Relaxed structures from a DFT study of an adlayer of OH on Al-terminated θ-CuAl2(001)

They can include metastable forms and reference structures, such as a clean host or a free molecule. Learned potentials proposed many of the starting structures, and made any amorphous part.

A slab (Al64Cu24H24O24), relaxed in rev-vdW-DF2 with the first 48 atoms held:
136
Lattice="12.0884 0 0 0 12.0884 0 0 0 25" pbc="T T F"
Al 3.979 0.957 6
Al 10.023 0.957 6
Al 0.957 2.065 6
Al 7.001 2.065 6
Al 5.088 3.979 6
Al 11.132 3.979 6
Al 2.065 5.088 6
Al 8.11 5.088 6
Al 3.979 7.001 6
Al 10.023 7.001 6
Al 0.957 8.11 6
Al 7.001 8.11 6
Al 5.088 10.023 6
Al 11.132 10.023 6
Al 2.065 11.132 6
Al 8.11 11.132 6
Cu 0 0 7.218
Cu 6.044 0 7.218
Cu 3.022 3.022 7.218
Cu 9.066 3.022 7.218
Cu 0 6.044 7.218
Cu 6.044 6.044 7.218
Cu 3.022 9.066 7.218
Cu 9.066 9.066 7.218
Al 2.065 0.957 8.435
Al 8.11 0.957 8.435
Al 5.088 2.065 8.435
Al 11.132 2.065 8.435
Al 0.957 3.979 8.435
Al 7.001 3.979 8.435
Al 3.979 5.088 8.435
Al 10.023 5.088 8.435
Al 2.065 7.001 8.435
Al 8.11 7.001 8.435
Al 5.088 8.11 8.435
Al 11.132 8.11 8.435
Al 0.957 10.023 8.435
Al 7.001 10.023 8.435
Al 3.979 11.132 8.435
Al 10.023 11.132 8.435
Cu 0 0 9.653
Cu 6.044 0 9.653
Cu 3.022 3.022 9.653
Cu 9.066 3.022 9.653
Cu 0 6.044 9.653
Cu 6.044 6.044 9.653
Cu 3.022 9.066 9.653
Cu 9.066 9.066 9.653
Al 3.916 6.948 10.661
Al 9.96 6.949 10.66
Al 3.981 0.907 10.784
Al 10.025 0.907 10.784
Al 5.215 3.887 10.81
Al 11.259 3.887 10.81
Al 5.135 10.004 10.782
Al 11.179 10.004 10.783
Al 1.024 1.956 10.866
Al 7.067 1.956 10.865
Al 2.079 5.047 10.943
Al 8.123 5.047 10.942
Al 1.014 8.074 10.922
Al 7.058 8.074 10.922
Al 2.014 11.127 10.915
Al 8.059 11.127 10.915
Cu 3.183 3.031 11.99
Cu 9.227 3.031 11.99
Cu 0.055 5.953 12.121
Cu 6.099 5.953 12.12
Cu 3.015 9.165 12.062
Cu 9.059 9.165 12.062
Cu 0.066 12.073 12.235
Cu 6.11 12.073 12.235
Al 4.87 7.851 12.938
Al 10.914 7.851 12.937
Al 4.056 5.019 13.202
Al 10.1 5.02 13.201
Al 4.707 1.624 13.308
Al 10.752 1.625 13.307
Al 0.662 4.033 13.519
Al 6.705 4.032 13.518
Al 4.577 10.496 13.499
Al 10.622 10.495 13.499
O 1.94 2.732 13.776
O 7.984 2.732 13.774
Al 1.713 6.793 13.754
Al 7.756 6.792 13.753
Al 1.377 9.601 13.753
Al 7.421 9.601 13.754
O 3.629 6.774 14.042
O 9.672 6.774 14.041
O 5.687 9.098 13.952
O 11.732 9.096 13.953
Al 1.615 0.757 14.208
Al 7.659 0.757 14.206
O 5.559 2.848 14.409
O 11.603 2.848 14.41
H 2.627 3.126 14.389
H 8.671 3.125 14.388
O 3.454 0.95 14.508
O 9.498 0.951 14.506
O 1.294 5.276 14.833
O 7.338 5.274 14.83
O 3.683 4.441 14.945
O 9.726 4.441 14.944
O 1.633 11.024 14.852
O 7.679 11.023 14.853
H 3.845 0.18 15.046
H 9.889 0.18 15.045
H 4.038 6.715 14.978
H 10.08 6.715 14.977
O 1.65 8.169 15.05
O 7.691 8.167 15.051
H 0.055 2.295 15.165
H 6.1 2.294 15.165
H 4.346 3.759 15.19
H 10.389 3.759 15.19
H 2.133 4.932 15.271
H 8.178 4.931 15.267
O 4.194 10.799 15.292
O 10.239 10.801 15.292
H 2.431 10.858 15.418
H 8.476 10.858 15.419
H 2.473 8.207 15.571
H 8.513 8.203 15.574
O 0.799 1.296 15.775
O 6.843 1.296 15.773
H 5.772 7.671 15.902
H 11.805 7.684 15.899
H 4.967 10.618 15.854
H 11.014 10.624 15.854
H 5.693 6.154 16.129
H 11.743 6.167 16.128
O 5.147 6.965 16.185
O 11.189 6.973 16.185
H 1.375 1.576 16.503
H 7.42 1.573 16.502
